Relaxed surfaces of ZnV2O4 (Fd-3m)

Miller indices refer to the conventional cell with roughly a = 8.4 Å. A slab's termination, or an adsorbate's site, needn't be the most stable one. Unless it was free, the lattice is the bulk crystal's, which may come from another functional.

A (100) slab with N added as an adsorbate (1 N, 32 O, 16 V and 8 Zn atoms, net moment 1.8 μB), relaxed in RPBE with the first 29 atoms held:
57
Lattice="8.5831 0 0 0 8.5831 0 0 0 22.9031" pbc="T T F"
Zn 1.074 7.509 6.622
O 2.352 0.15 7.023
O 0.229 2.238 6.98
O 1.917 4.2 6.982
O 8.376 6.287 7.022
O 4.45 6.563 7
O 6.278 8.458 7.001
O 4.091 2.021 7.184
V 2.201 2.308 7.234
V 8.527 4.131 7.234
O 6.637 4.416 7.184
V 6.341 6.479 7.261
V 4.388 8.543 7.261
Zn 7.506 1.099 7.961
Zn 3.223 5.34 7.962
V 4.284 2.214 9.128
V 6.444 4.224 9.128
O 4.211 0.133 9.164
O 2.242 2.029 9.152
O 6.35 2.214 9.195
O 4.379 4.224 9.195
O 8.487 4.409 9.152
O 6.517 6.304 9.164
O 2.033 6.522 9.191
V 8.553 6.469 9.184
O 0.112 8.498 9.191
V 2.175 8.552 9.184
Zn 1.073 3.219 10.187
Zn 5.364 7.51 10.216
O 4.142 6.298 11.121
O 8.51 2.018 11.236
V 6.473 2.203 11.23
O 4.421 2.272 11.225
O 6.332 4.232 11.196
V 4.27 4.326 11.192
O 2.243 4.411 11.231
O 0.143 6.519 11.198
O 2.09 8.514 11.204
O 6.536 0.128 11.256
V 2.236 6.501 11.272
V 0.003 8.521 11.253
Zn 7.538 5.408 12.421
Zn 3.252 1.04 12.452
V 0.115 2.207 13.141
V 2.088 4.308 13.13
O 2.369 6.375 13.142
O 8.338 0.176 13.219
V 6.476 8.4 13.155
O 4.134 4.497 13.32
O 6.648 2.057 13.358
O 1.998 2.302 13.356
O 0.198 4.189 13.36
O 6.288 6.58 13.408
O 4.605 8.54 13.443
Zn 5.37 3.261 13.829
V 4.232 6.577 13.825
N 4.139 6.449 15.381

A (100) slab (32 O, 16 V and 8 Zn atoms), relaxed in RPBE with the first 29 atoms held:
56
Lattice="8.5831 0 0 0 8.5831 0 0 0 22.9031" pbc="T T F"
Zn 1.074 7.509 6.622
O 2.352 0.15 7.023
O 0.229 2.238 6.98
O 1.917 4.2 6.982
O 8.376 6.287 7.022
O 4.45 6.563 7
O 6.278 8.458 7.001
O 4.091 2.021 7.184
V 2.201 2.308 7.234
V 8.527 4.131 7.234
O 6.637 4.416 7.184
V 6.341 6.479 7.261
V 4.388 8.543 7.261
Zn 7.506 1.099 7.961
Zn 3.223 5.34 7.962
V 4.284 2.214 9.128
V 6.444 4.224 9.128
O 4.211 0.133 9.164
O 2.242 2.029 9.152
O 6.35 2.214 9.195
O 4.379 4.224 9.195
O 8.487 4.409 9.152
O 6.517 6.304 9.164
O 2.033 6.522 9.191
V 8.553 6.469 9.184
O 0.112 8.498 9.191
V 2.175 8.552 9.184
Zn 1.073 3.219 10.187
Zn 5.364 7.51 10.216
O 6.534 0.119 11.249
O 8.504 2.013 11.24
O 4.406 2.23 11.212
V 6.469 2.18 11.218
O 6.323 4.207 11.212
V 4.26 4.258 11.221
O 2.226 4.423 11.24
O 4.193 6.32 11.249
O 0.086 6.504 11.208
O 2.059 8.515 11.208
V 2.151 6.507 11.273
V 8.576 8.514 11.273
Zn 3.214 1.05 12.441
Zn 7.515 5.386 12.444
V 0.094 2.185 13.143
V 2.051 4.247 13.144
O 8.38 0.121 13.22
O 2.35 6.311 13.218
V 4.234 6.602 13.166
V 6.495 8.416 13.166
O 6.642 1.994 13.376
O 1.986 2.269 13.406
O 0.161 4.166 13.405
O 4.084 4.436 13.38
O 6.207 6.526 13.42
O 4.522 8.492 13.418
Zn 5.357 3.208 13.787
